Relaxed structures from a DFT study of an adlayer of CHC on Si-terminated NbSi2(10-12)

They can include metastable forms and reference structures, such as a clean host or a free molecule. Learned potentials proposed many of the starting structures, and made any amorphous part.

A slab (C38H19Nb27Si60), relaxed in rev-vdW-DF2 with the first 45 atoms held:
144
Lattice="14.3393 0 0 -4.658 10.7008 0 0 0 25" pbc="T T F"
Si 10.837 1.617 6
Si 6.56 2.243 6.037
Si -0.275 5.184 6
Si 9.787 5.81 6.037
Si 2.952 8.751 6
Si -1.325 9.377 6.037
Si 13.782 0.504 6.487
Si 2.67 4.071 6.487
Si 5.897 7.638 6.487
Nb 8.364 0.541 6.881
Si 4.105 1.081 6.863
Nb 11.592 4.108 6.881
Si 7.332 4.648 6.863
Nb 0.479 7.674 6.881
Si 10.559 8.215 6.863
Nb 0.284 2.986 7.313
Nb 3.511 6.553 7.313
Nb 6.738 10.12 7.313
Nb 1.702 0.082 7.744
Nb 4.929 3.648 7.744
Nb 8.156 7.215 7.744
Si 9.119 3.031 7.763
Si -1.993 6.598 7.763
Si 1.234 10.165 7.763
Si 12.238 1.901 8.138
Si 1.126 5.468 8.138
Si 4.353 9.035 8.138
Si 6.803 2.023 8.588
Si 2.526 2.649 8.626
Si 10.03 5.59 8.588
Si 5.753 6.216 8.626
Si -1.082 9.157 8.588
Si 8.981 9.783 8.626
Si 9.748 0.911 9.076
Si -1.364 4.478 9.076
Si 1.863 8.045 9.076
Nb 4.331 0.947 9.47
Si 0.071 1.487 9.451
Nb 7.558 4.514 9.47
Si 3.298 5.054 9.451
Nb 10.785 8.081 9.47
Si 6.525 8.621 9.451
Nb 10.589 3.393 9.901
Nb -0.523 6.96 9.901
Nb 2.704 10.526 9.901
Si -2.799 10.55 10.338
Nb 12 0.461 10.389
Si 5.14 3.472 10.377
Nb 0.893 4.025 10.376
Si 8.312 6.983 10.351
Nb 4.112 7.638 10.404
Si 8.191 2.31 10.73
Si 0.275 9.415 10.733
Si 11.408 5.85 10.786
Si 9.302 9.576 11.145
Si 2.879 2.434 11.186
Si 5.98 5.966 11.173
Si 1.762 6.593 11.194
Si 4.945 10.139 11.203
Si 12.82 2.986 11.272
Si 5.755 1.266 11.479
Si -2.168 8.475 11.605
Si 8.891 4.878 11.657
Si 10.314 1.778 11.816
Si 2.446 9.053 11.826
Nb 0.379 1.35 12.027
Si -0.734 5.433 11.973
Nb 6.848 8.482 12.047
Nb 3.65 4.908 12.179
Nb 3.297 0.128 12.462
Nb 6.657 3.731 12.525
Nb 9.687 7.269 12.524
Nb 7.96 0.821 12.9
Si 1.502 3.689 12.9
Nb 11.09 4.367 13.037
Nb 0.291 8.06 12.95
Si 12.248 0.06 13.093
C 2.238 1.936 13.12
Si 4.109 7.367 13.117
C 6.022 1.722 13.187
C 8.159 5.742 13.423
C -2.695 8.892 13.387
C 10.132 1.972 13.622
C 8.088 8.467 13.63
C 2.065 9.364 13.611
Si -1.138 3.116 13.823
C 0.022 5.775 13.791
C 13.905 0.301 13.93
Si 1.974 6.178 13.938
C 5.57 8.57 13.892
C 4.703 4.043 13.976
Si 8.842 3.247 14.088
C 9.419 5.377 14.083
C 0.268 4.309 14.187
C -1.707 8.115 14.223
C 2.537 8.077 14.181
C 10.946 0.857 14.303
C 2.92 1.467 14.297
Si -1.707 6.311 14.283
C -0.266 1.61 14.375
Si 0.608 10.269 14.443
Si -4.029 9.608 14.486
Si 4.927 10.221 14.504
C 5.822 1.34 14.607
Si 6.749 6.008 14.627
C 5.449 7.349 14.614
C 9.028 8.289 14.601
C 5.866 4.391 14.684
Si 4.322 2.454 14.944
H 2.313 0.989 15.078
H 0.546 1.842 15.081
H 0.567 4.195 15.244
H 9.533 5.611 15.158
H -1.497 8.548 15.214
H 11.425 1.105 15.264
H 6.686 1.526 15.28
C 11.757 3.775 15.255
H 2.671 8.101 15.276
C 11.922 5.061 15.367
H 8.956 7.561 15.411
H 6.181 3.82 15.578
H 4.913 7.348 15.585
C 2.322 5.74 15.696
H 11.459 2.986 15.948
C 8.669 3.072 15.907
C 0.473 9.493 16.103
C -3.345 9.956 16.158
C 4.486 10.009 16.276
C 7.399 6.225 16.351
C 4.191 2.632 16.773
C 2.63 5.506 16.85
C 8.465 2.826 17.083
C 0.431 8.912 17.173
C -2.967 10.226 17.284
C 4.134 9.773 17.419
C 7.706 6.433 17.511
H 2.925 5.263 17.85
C 4.183 2.582 17.99
H 8.281 2.609 18.115
H 0.383 8.388 18.107
H -2.601 10.477 18.259
H 3.819 9.582 18.425
H 8.002 6.611 18.525
H 4.172 2.553 19.061

A slab (C38H19Nb27Si60), relaxed in rev-vdW-DF2 with the first 45 atoms held:
144
Lattice="14.3393 0 0 -4.658 10.7008 0 0 0 25" pbc="T T F"
Si 10.837 1.617 6
Si 6.56 2.243 6.037
Si -0.275 5.184 6
Si 9.787 5.81 6.037
Si 2.952 8.751 6
Si -1.325 9.377 6.037
Si 13.782 0.504 6.487
Si 2.67 4.071 6.487
Si 5.897 7.638 6.487
Nb 8.364 0.541 6.881
Si 4.105 1.081 6.863
Nb 11.592 4.108 6.881
Si 7.332 4.648 6.863
Nb 0.479 7.674 6.881
Si 10.559 8.215 6.863
Nb 0.284 2.986 7.313
Nb 3.511 6.553 7.313
Nb 6.738 10.12 7.313
Nb 1.702 0.082 7.744
Nb 4.929 3.648 7.744
Nb 8.156 7.215 7.744
Si 9.119 3.031 7.763
Si -1.993 6.598 7.763
Si 1.234 10.165 7.763
Si 12.238 1.901 8.138
Si 1.126 5.468 8.138
Si 4.353 9.035 8.138
Si 6.803 2.023 8.588
Si 2.526 2.649 8.626
Si 10.03 5.59 8.588
Si 5.753 6.216 8.626
Si -1.082 9.157 8.588
Si 8.981 9.783 8.626
Si 9.748 0.911 9.076
Si -1.364 4.478 9.076
Si 1.863 8.045 9.076
Nb 4.331 0.947 9.47
Si 0.071 1.487 9.451
Nb 7.558 4.514 9.47
Si 3.298 5.054 9.451
Nb 10.785 8.081 9.47
Si 6.525 8.621 9.451
Nb 10.589 3.393 9.901
Nb -0.523 6.96 9.901
Nb 2.704 10.526 9.901
Si -2.799 10.549 10.338
Nb 12 0.461 10.389
Si 5.14 3.472 10.377
Nb 0.893 4.025 10.375
Si 8.312 6.983 10.351
Nb 4.112 7.638 10.404
Si 8.19 2.31 10.73
Si 0.275 9.416 10.731
Si 11.408 5.85 10.787
Si 9.301 9.576 11.146
Si 2.879 2.434 11.186
Si 5.979 5.966 11.173
Si 1.762 6.593 11.193
Si 4.945 10.14 11.203
Si 12.82 2.986 11.272
Si 5.754 1.266 11.479
Si -2.168 8.473 11.608
Si 8.891 4.877 11.657
Si 10.315 1.778 11.816
Si 2.445 9.052 11.826
Nb 0.379 1.349 12.027
Si -0.734 5.433 11.972
Nb 6.848 8.482 12.047
Nb 3.65 4.908 12.179
Nb 3.296 0.128 12.461
Nb 6.657 3.731 12.525
Nb 9.686 7.269 12.525
Nb 7.958 0.821 12.9
Si 1.502 3.69 12.899
Nb 0.287 8.062 12.946
Nb 11.09 4.367 13.037
Si 12.247 0.059 13.093
C 2.237 1.936 13.119
Si 4.107 7.367 13.117
C 6.02 1.722 13.187
C 8.159 5.741 13.424
C -2.697 8.89 13.389
C 10.131 1.971 13.622
C 8.086 8.466 13.631
C 2.063 9.365 13.61
Si -1.139 3.116 13.823
C 0.021 5.774 13.79
C 13.903 0.301 13.93
Si 1.972 6.179 13.937
C 5.569 8.569 13.891
C 4.703 4.043 13.975
Si 8.841 3.248 14.088
C 9.419 5.378 14.084
C 0.267 4.309 14.187
C -1.709 8.115 14.227
C 2.535 8.077 14.181
C 10.945 0.856 14.304
C 2.92 1.467 14.297
Si -1.707 6.311 14.284
C -0.267 1.61 14.374
Si 0.606 10.268 14.442
Si -4.031 9.609 14.488
Si 4.925 10.219 14.503
C 5.82 1.339 14.607
Si 6.748 6.008 14.627
C 5.449 7.349 14.614
C 9.025 8.289 14.602
C 5.866 4.39 14.683
Si 4.321 2.454 14.944
H 2.314 0.988 15.077
H 0.545 1.841 15.08
H 0.566 4.195 15.243
H 9.533 5.612 15.158
H -1.502 8.549 15.219
H 11.424 1.104 15.265
H 6.685 1.524 15.28
C 11.757 3.775 15.255
H 2.669 8.102 15.275
C 11.924 5.06 15.366
H 8.954 7.561 15.413
H 6.182 3.818 15.576
H 4.912 7.348 15.585
C 2.32 5.743 15.696
H 11.459 2.985 15.947
C 8.669 3.068 15.907
C 0.471 9.496 16.103
C -3.347 9.961 16.159
C 4.48 9.999 16.273
C 7.399 6.222 16.351
C 4.187 2.636 16.772
C 2.626 5.516 16.852
C 8.471 2.816 17.082
C 0.428 8.922 17.178
C -2.963 10.238 17.28
C 4.121 9.747 17.41
C 7.711 6.425 17.511
H 2.919 5.282 17.855
C 4.173 2.593 17.989
H 8.289 2.593 18.114
H 0.381 8.404 18.114
H -2.589 10.495 18.251
H 3.8 9.541 18.411
H 8.012 6.599 18.525
H 4.158 2.571 19.06

A slab (C38H19Nb27Si60), relaxed in rev-vdW-DF2 with the first 45 atoms held:
144
Lattice="14.3393 0 0 -4.658 10.7008 0 0 0 25" pbc="T T F"
Si 10.837 1.617 6
Si 6.56 2.243 6.037
Si -0.275 5.184 6
Si 9.787 5.81 6.037
Si 2.952 8.751 6
Si -1.325 9.377 6.037
Si 13.782 0.504 6.487
Si 2.67 4.071 6.487
Si 5.897 7.638 6.487
Nb 8.364 0.541 6.881
Si 4.105 1.081 6.863
Nb 11.592 4.108 6.881
Si 7.332 4.648 6.863
Nb 0.479 7.674 6.881
Si 10.559 8.215 6.863
Nb 0.284 2.986 7.313
Nb 3.511 6.553 7.313
Nb 6.738 10.12 7.313
Nb 1.702 0.082 7.744
Nb 4.929 3.648 7.744
Nb 8.156 7.215 7.744
Si 9.119 3.031 7.763
Si -1.993 6.598 7.763
Si 1.234 10.165 7.763
Si 12.238 1.901 8.138
Si 1.126 5.468 8.138
Si 4.353 9.035 8.138
Si 6.803 2.023 8.588
Si 2.526 2.649 8.626
Si 10.03 5.59 8.588
Si 5.753 6.216 8.626
Si -1.082 9.157 8.588
Si 8.981 9.783 8.626
Si 9.748 0.911 9.076
Si -1.364 4.478 9.076
Si 1.863 8.045 9.076
Nb 4.331 0.947 9.47
Si 0.071 1.487 9.451
Nb 7.558 4.514 9.47
Si 3.298 5.054 9.451
Nb 10.785 8.081 9.47
Si 6.525 8.621 9.451
Nb 10.589 3.393 9.901
Nb -0.523 6.96 9.901
Nb 2.704 10.526 9.901
Si 8.303 6.972 10.345
Si -2.804 10.552 10.342
Nb 12.008 0.451 10.389
Si 5.147 3.486 10.377
Nb 0.911 4.037 10.36
Nb 4.101 7.648 10.416
Si 8.194 2.317 10.729
Si 0.267 9.428 10.712
Si 11.405 5.855 10.758
Si 2.881 2.45 11.171
Si 5.972 5.979 11.192
Si 1.749 6.606 11.216
Si 9.313 9.569 11.153
Si 4.95 10.146 11.198
Si 12.861 2.999 11.26
Si 5.743 1.268 11.501
Si -2.15 8.435 11.54
Si 8.873 4.865 11.665
Si 10.32 1.788 11.81
Si 2.406 9.045 11.852
Nb 0.382 1.339 12.027
Si -0.754 5.399 11.984
Nb 6.865 8.494 12.059
Nb 3.645 4.916 12.186
Nb 3.311 0.155 12.444
Nb 6.662 3.737 12.532
Nb 9.7 7.236 12.487
Nb 7.973 0.848 12.903
Si 1.466 3.695 12.876
Nb 11.121 4.357 12.885
Nb 0.125 8.08 12.959
Si 12.299 0.068 13.107
C 2.292 1.991 13.076
Si 4.082 7.372 13.141
C 6.06 1.75 13.205
C 8.238 5.76 13.441
C -2.473 8.7 13.382
C 10.211 2.047 13.614
C 8.158 8.495 13.608
C 2 9.335 13.627
C 0.005 5.736 13.779
C 13.973 0.317 13.941
Si -1.206 3.129 13.889
C 5.579 8.608 13.884
C 4.731 4.081 13.982
Si 1.916 6.184 13.963
Si 8.916 3.322 14.103
C 9.518 5.338 14.101
C 0.273 4.28 14.196
C 2.511 8.069 14.207
C 10.986 0.899 14.305
C 2.949 1.507 14.263
C -0.243 1.636 14.377
C -1.742 7.918 14.383
Si -3.876 9.641 14.404
Si -1.731 6.049 14.489
C 9.178 8.319 14.508
Si 0.591 10.275 14.466
Si 4.957 10.264 14.511
C 5.834 1.345 14.616
Si 6.797 6.049 14.61
C 5.466 7.379 14.593
C 5.896 4.434 14.686
Si 4.346 2.484 14.939
H 2.313 1.074 15.046
H 0.573 1.892 15.068
H 9.646 5.655 15.149
H 0.596 4.181 15.247
H 11.464 1.175 15.261
H 6.691 1.516 15.301
H 9.147 7.598 15.33
H 2.66 8.109 15.298
H -1.657 8.386 15.373
H 6.214 3.866 15.582
H 4.944 7.371 15.572
C 2.306 5.734 15.708
C 8.703 3.084 15.911
C 0.445 9.513 16.127
C -3.224 9.997 16.083
C -1.833 5.638 16.283
C 7.457 6.312 16.321
C 4.497 10.018 16.272
C 4.198 2.645 16.766
C 2.646 5.506 16.854
C 8.478 2.816 17.078
C 0.405 8.907 17.183
C -2.915 10.279 17.226
C -2.025 5.292 17.436
C 4.115 9.737 17.395
C 7.807 6.556 17.462
H 2.962 5.268 17.849
C 4.188 2.584 17.983
H 8.282 2.575 18.103
H 0.344 8.34 18.09
H -2.604 10.535 18.218
H 12.148 4.979 18.447
H 3.769 9.508 18.382
H 8.139 6.768 18.458
H 4.175 2.546 19.053

A slab (C38H19Nb27Si60), relaxed in rev-vdW-DF2 with the first 45 atoms held:
144
Lattice="14.3393 0 0 -4.658 10.7008 0 0 0 25" pbc="T T F"
Si 10.837 1.617 6
Si 6.56 2.243 6.037
Si -0.275 5.184 6
Si 9.787 5.81 6.037
Si 2.952 8.751 6
Si -1.325 9.377 6.037
Si 13.782 0.504 6.487
Si 2.67 4.071 6.487
Si 5.897 7.638 6.487
Nb 8.364 0.541 6.881
Si 4.105 1.081 6.863
Nb 11.592 4.108 6.881
Si 7.332 4.648 6.863
Nb 0.479 7.674 6.881
Si 10.559 8.215 6.863
Nb 0.284 2.986 7.313
Nb 3.511 6.553 7.313
Nb 6.738 10.12 7.313
Nb 1.702 0.082 7.744
Nb 4.929 3.648 7.744
Nb 8.156 7.215 7.744
Si 9.119 3.031 7.763
Si -1.993 6.598 7.763
Si 1.234 10.165 7.763
Si 12.238 1.901 8.138
Si 1.126 5.468 8.138
Si 4.353 9.035 8.138
Si 6.803 2.023 8.588
Si 2.526 2.649 8.626
Si 10.03 5.59 8.588
Si 5.753 6.216 8.626
Si -1.082 9.157 8.588
Si 8.981 9.783 8.626
Si 9.748 0.911 9.076
Si -1.364 4.478 9.076
Si 1.863 8.045 9.076
Nb 4.331 0.947 9.47
Si 0.071 1.487 9.451
Nb 7.558 4.514 9.47
Si 3.298 5.054 9.451
Nb 10.785 8.081 9.47
Si 6.525 8.621 9.451
Nb 10.589 3.393 9.901
Nb -0.523 6.96 9.901
Nb 2.704 10.526 9.901
Si 8.29 6.988 10.321
Si -2.789 10.582 10.329
Nb 11.996 0.468 10.395
Si 5.151 3.466 10.375
Nb 0.885 4.031 10.384
Nb 4.106 7.641 10.405
Si 8.202 2.32 10.754
Si 11.42 5.845 10.761
Si 0.229 9.4 10.754
Si 9.313 9.604 11.111
Si 2.883 2.456 11.169
Si 6.005 5.989 11.194
Si 1.753 6.551 11.164
Si 4.937 10.147 11.213
Si 12.809 2.972 11.296
Si 5.785 1.258 11.455
Si 8.94 4.942 11.615
Si -2.169 8.521 11.602
Si 2.4 9.013 11.81
Si 10.323 1.777 11.856
Nb 0.413 1.379 12.021
Nb 6.873 8.498 12.03
Si -0.775 5.484 12.08
Nb 3.692 4.883 12.177
Nb 9.704 7.362 12.444
Nb 3.338 0.166 12.456
Nb 6.641 3.734 12.522
Nb 7.968 0.81 12.935
Si 1.475 3.73 12.896
Nb 11.122 4.339 12.994
Si 12.3 0.048 13.115
C 2.291 1.987 13.1
Si 4.194 7.36 13.078
Nb 0.319 7.898 13.088
C 5.992 1.73 13.163
C 8.298 5.554 13.336
C -2.577 9.146 13.378
C 8.187 8.503 13.574
C 2.091 9.305 13.601
C 10.198 1.909 13.673
C 0.226 5.848 13.781
C 13.941 0.389 13.943
C 5.633 8.55 13.877
Si -1.136 3.258 13.994
C 4.747 4.033 13.991
Si 2.154 6.14 13.968
Si -2.798 6.641 14.134
C -1.718 8.111 14.119
C 9.201 4.735 14.213
C 2.655 8.053 14.175
C 11.003 0.787 14.336
C 2.934 1.504 14.288
C 0.29 4.448 14.267
C -0.232 1.707 14.373
Si 8.834 2.933 14.401
Si 0.641 10.235 14.421
Si 6.869 5.964 14.502
Si -3.972 9.701 14.494
Si 4.966 10.176 14.538
C 5.834 1.311 14.58
C 5.565 7.31 14.56
C 9.134 8.32 14.567
C 5.917 4.388 14.681
Si 4.351 2.443 14.953
H 2.302 1.044 15.058
H 0.605 1.927 15.054
C 11.703 5.188 15.139
H -1.322 8.428 15.1
H 6.701 1.506 15.245
H 9.384 5.171 15.212
H 11.492 1.06 15.288
C 11.897 3.892 15.286
H 0.727 4.312 15.274
H 2.831 8.099 15.261
H 8.979 7.654 15.42
H 5.063 7.263 15.548
H 6.226 3.838 15.591
C 2.496 5.727 15.729
H 11.485 3.232 16.06
C 0.534 9.441 16.075
C 8.641 2.546 16.18
C 7.542 6.177 16.227
C -3.285 9.999 16.175
C 4.601 9.829 16.309
C 4.248 2.594 16.784
C 2.813 5.508 16.884
C 0.526 8.817 17.122
C -2.861 10.206 17.297
C 8.434 2.355 17.366
C 7.812 6.313 17.408
C 4.338 9.437 17.433
H 3.115 5.277 17.884
C 4.253 2.529 18
H 0.507 8.255 18.034
H -2.459 10.405 18.27
H 8.252 2.156 18.402
H 8.077 6.44 18.438
H 4.101 9.118 18.427
H 4.255 2.488 19.07

A slab (C38H19Nb27Si60), relaxed in rev-vdW-DF2 with the first 45 atoms held:
144
Lattice="14.3393 0 0 -4.658 10.7008 0 0 0 25" pbc="T T F"
Si 10.837 1.617 6
Si 6.56 2.243 6.037
Si -0.275 5.184 6
Si 9.787 5.81 6.037
Si 2.952 8.751 6
Si -1.325 9.377 6.037
Si 13.782 0.504 6.487
Si 2.67 4.071 6.487
Si 5.897 7.638 6.487
Nb 8.364 0.541 6.881
Si 4.105 1.081 6.863
Nb 11.592 4.108 6.881
Si 7.332 4.648 6.863
Nb 0.479 7.674 6.881
Si 10.559 8.215 6.863
Nb 0.284 2.986 7.313
Nb 3.511 6.553 7.313
Nb 6.738 10.12 7.313
Nb 1.702 0.082 7.744
Nb 4.929 3.648 7.744
Nb 8.156 7.215 7.744
Si 9.119 3.031 7.763
Si -1.993 6.598 7.763
Si 1.234 10.165 7.763
Si 12.238 1.901 8.138
Si 1.126 5.468 8.138
Si 4.353 9.035 8.138
Si 6.803 2.023 8.588
Si 2.526 2.649 8.626
Si 10.03 5.59 8.588
Si 5.753 6.216 8.626
Si -1.082 9.157 8.588
Si 8.981 9.783 8.626
Si 9.748 0.911 9.076
Si -1.364 4.478 9.076
Si 1.863 8.045 9.076
Nb 4.331 0.947 9.47
Si 0.071 1.487 9.451
Nb 7.558 4.514 9.47
Si 3.298 5.054 9.451
Nb 10.785 8.081 9.47
Si 6.525 8.621 9.451
Nb 10.589 3.393 9.901
Nb -0.523 6.96 9.901
Nb 2.704 10.526 9.901
Si 8.321 6.989 10.338
Si -2.764 10.558 10.346
Nb 11.999 0.47 10.397
Si 5.123 3.484 10.359
Nb 0.884 4.026 10.368
Nb 4.111 7.641 10.399
Si 8.195 2.327 10.719
Si 0.316 9.399 10.688
Si 11.402 5.839 10.79
Si 2.854 2.405 11.145
Si 6.009 5.981 11.143
Si 1.738 6.605 11.173
Si 9.291 9.599 11.169
Si 4.933 10.147 11.232
Si 12.861 2.923 11.277
Si 5.794 1.33 11.456
Si 8.879 4.867 11.647
Si -2.191 8.455 11.604
Si 10.307 1.782 11.831
Si 2.461 9.032 11.814
Si -0.746 5.419 11.971
Nb 6.827 8.472 12.042
Nb 3.641 4.987 12.082
Nb 0.534 1.311 12.181
Nb 3.392 0.072 12.439
Nb 6.621 3.768 12.512
Nb 9.658 7.243 12.521
Nb 7.838 0.852 12.891
Si 1.526 3.735 12.884
Nb 0.232 8.06 12.922
Nb 11.058 4.349 13.037
Si 12.107 0.05 13.11
Si 4.127 7.366 13.129
C 5.69 1.714 13.301
C 2.507 2.106 13.279
C 8.119 5.719 13.448
C -2.763 8.754 13.385
C 10.045 1.988 13.627
C 8.062 8.351 13.634
C 2.029 9.221 13.576
C 2.053 0.834 13.81
Si -1.161 3.098 13.793
C 4.686 4.254 13.837
C 0.019 5.753 13.807
Si 1.955 6.139 13.938
C 5.513 8.598 13.876
C 13.735 0.266 13.968
Si 4.112 2.534 14.092
Si 8.745 3.233 14.101
C 9.396 5.362 14.082
C 0.255 4.276 14.172
C 2.539 7.978 14.189
C -1.737 8.065 14.237
C 10.811 0.857 14.32
Si -1.699 6.27 14.316
C -0.412 1.576 14.425
C 6.334 1.092 14.516
Si -4.102 9.593 14.45
Si 4.792 10.23 14.487
C 5.465 7.399 14.65
C 9.007 8.22 14.597
Si 0.729 10.2 14.553
C 5.785 4.437 14.68
Si 6.732 6.025 14.68
H 1.959 0.742 14.897
H 0.351 1.788 15.189
C 11.702 3.742 15.241
H 0.558 4.143 15.226
H 9.527 5.595 15.154
H -1.531 8.54 15.209
H 11.3 1.091 15.28
H 2.69 8.045 15.279
H 6.482 1.718 15.401
C 11.913 5.015 15.376
H 8.977 7.527 15.439
H 5.958 3.778 15.546
H 4.935 7.415 15.623
C 2.385 5.61 15.658
C 3.945 2.02 15.848
H 11.42 2.936 15.92
C 8.615 3.107 15.926
C 0.586 9.342 16.17
C -3.48 9.807 16.177
C 4.362 9.976 16.258
C 7.38 6.223 16.402
C 2.785 5.285 16.761
C 3.785 1.783 17.031
C 8.475 2.902 17.118
C 0.445 8.687 17.188
C 4.042 9.742 17.41
C -3.19 9.904 17.355
C 7.698 6.437 17.558
H 3.155 4.979 17.718
H 3.656 1.546 18.068
H 0.331 8.097 18.076
H 8.354 2.725 18.168
H 3.748 9.55 18.422
H -2.924 9.982 18.39
H 8.004 6.619 18.569

A slab (C38H19Nb27Si60), relaxed in rev-vdW-DF2 with the first 45 atoms held:
144
Lattice="14.3393 0 0 -4.658 10.7008 0 0 0 25" pbc="T T F"
Si 10.837 1.617 6
Si 6.56 2.243 6.037
Si -0.275 5.184 6
Si 9.787 5.81 6.037
Si 2.952 8.751 6
Si -1.325 9.377 6.037
Si 13.782 0.504 6.487
Si 2.67 4.071 6.487
Si 5.897 7.638 6.487
Nb 8.364 0.541 6.881
Si 4.105 1.081 6.863
Nb 11.592 4.108 6.881
Si 7.332 4.648 6.863
Nb 0.479 7.674 6.881
Si 10.559 8.215 6.863
Nb 0.284 2.986 7.313
Nb 3.511 6.553 7.313
Nb 6.738 10.12 7.313
Nb 1.702 0.082 7.744
Nb 4.929 3.648 7.744
Nb 8.156 7.215 7.744
Si 9.119 3.031 7.763
Si -1.993 6.598 7.763
Si 1.234 10.165 7.763
Si 12.238 1.901 8.138
Si 1.126 5.468 8.138
Si 4.353 9.035 8.138
Si 6.803 2.023 8.588
Si 2.526 2.649 8.626
Si 10.03 5.59 8.588
Si 5.753 6.216 8.626
Si -1.082 9.157 8.588
Si 8.981 9.783 8.626
Si 9.748 0.911 9.076
Si -1.364 4.478 9.076
Si 1.863 8.045 9.076
Nb 4.331 0.947 9.47
Si 0.071 1.487 9.451
Nb 7.558 4.514 9.47
Si 3.298 5.054 9.451
Nb 10.785 8.081 9.47
Si 6.525 8.621 9.451
Nb 10.589 3.393 9.901
Nb -0.523 6.96 9.901
Nb 2.704 10.526 9.901
Si 8.332 7.043 10.337
Nb 4.106 7.58 10.326
Si -2.792 10.571 10.339
Nb 11.974 0.476 10.37
Si 5.136 3.447 10.372
Nb 0.849 4.023 10.379
Si 8.184 2.305 10.699
Si 11.413 5.875 10.725
Si 0.279 9.427 10.772
Si 2.846 2.474 11.037
Si 6.089 5.988 11.153
Si 1.774 6.579 11.219
Si 9.236 9.563 11.205
Si 4.947 10.131 11.179
Si 12.797 2.956 11.313
Si 5.813 1.273 11.485
Si 8.962 4.903 11.455
Si 10.316 1.832 11.816
Si -2.279 8.493 11.777
Si -0.822 5.418 11.872
Si 2.491 8.902 11.992
Nb 0.383 1.349 12.112
Nb 3.558 4.797 12.068
Nb 6.794 8.421 12.089
Nb 3.29 0.316 12.428
Nb 6.677 3.783 12.526
Nb 9.803 7.29 12.466
Nb 8.011 0.901 12.92
Si 1.302 3.825 12.948
Nb 10.972 4.398 12.944
Si 4.729 7.102 12.87
Nb 0 7.924 12.947
Si 11.977 0.079 13.024
C 3.165 2.517 12.99
C 5.724 1.512 13.327
C 8.74 5.361 13.273
C -2.665 9.56 13.474
C 1.928 1.976 13.551
C 9.904 2.019 13.588
C -0.413 5.902 13.706
Si -1.296 3.215 13.848
C 4.932 4.708 13.755
C 3.282 9.133 13.792
C 13.557 0.354 13.921
Si 2.04 6.435 13.924
C 8.001 7.937 13.85
Si 5.166 9.621 13.95
Si -2.228 6.591 14.001
Si 4.567 2.913 14.064
C -1.357 9.364 14.054
C 10.497 0.781 14.168
C 0.007 4.528 14.192
C 3.499 7.661 14.177
C 6.276 0.687 14.386
C -0.605 1.651 14.408
C 9.287 4.701 14.448
Si 8.596 2.993 14.518
C 6.052 5.053 14.528
Si 7.37 6.322 14.49
Si 1.563 9.513 14.509
Si -4.219 9.776 14.473
H 1.916 1.879 14.647
C 9.194 8.188 14.556
C 11.634 3.906 15.038
H -1.228 9.618 15.121
H 10.709 0.843 15.248
H 0.13 1.81 15.211
H 3.827 7.545 15.222
H 0.304 4.471 15.252
H 9.635 5.281 15.303
H 6.352 1.155 15.374
H 9.451 7.593 15.446
H 6.193 4.509 15.481
C 2.132 5.699 15.622
C 5.573 9.126 15.678
C 4.362 2.509 15.832
C -2.367 6.996 15.78
C 8.476 2.311 16.209
C 11.731 3.669 16.245
C -3.68 10.332 16.156
C 7.785 6.249 16.312
C 1.478 9.187 16.32
C 2.361 5.286 16.746
C 5.893 8.837 16.817
C 4.275 2.236 17.014
C -2.513 7.275 16.957
C 1.303 0.091 17.236
C 8.367 1.769 17.295
H 11.837 3.466 17.293
C 7.986 6.108 17.505
C 1.335 8.898 17.495
H 2.569 4.921 17.73
H 6.188 8.553 17.805
H -2.638 7.547 17.985
H 4.214 1.977 18.051
H 1.593 0.476 18.192
H 8.264 1.264 18.234
H 1.218 8.617 18.522
H 8.173 5.986 18.553
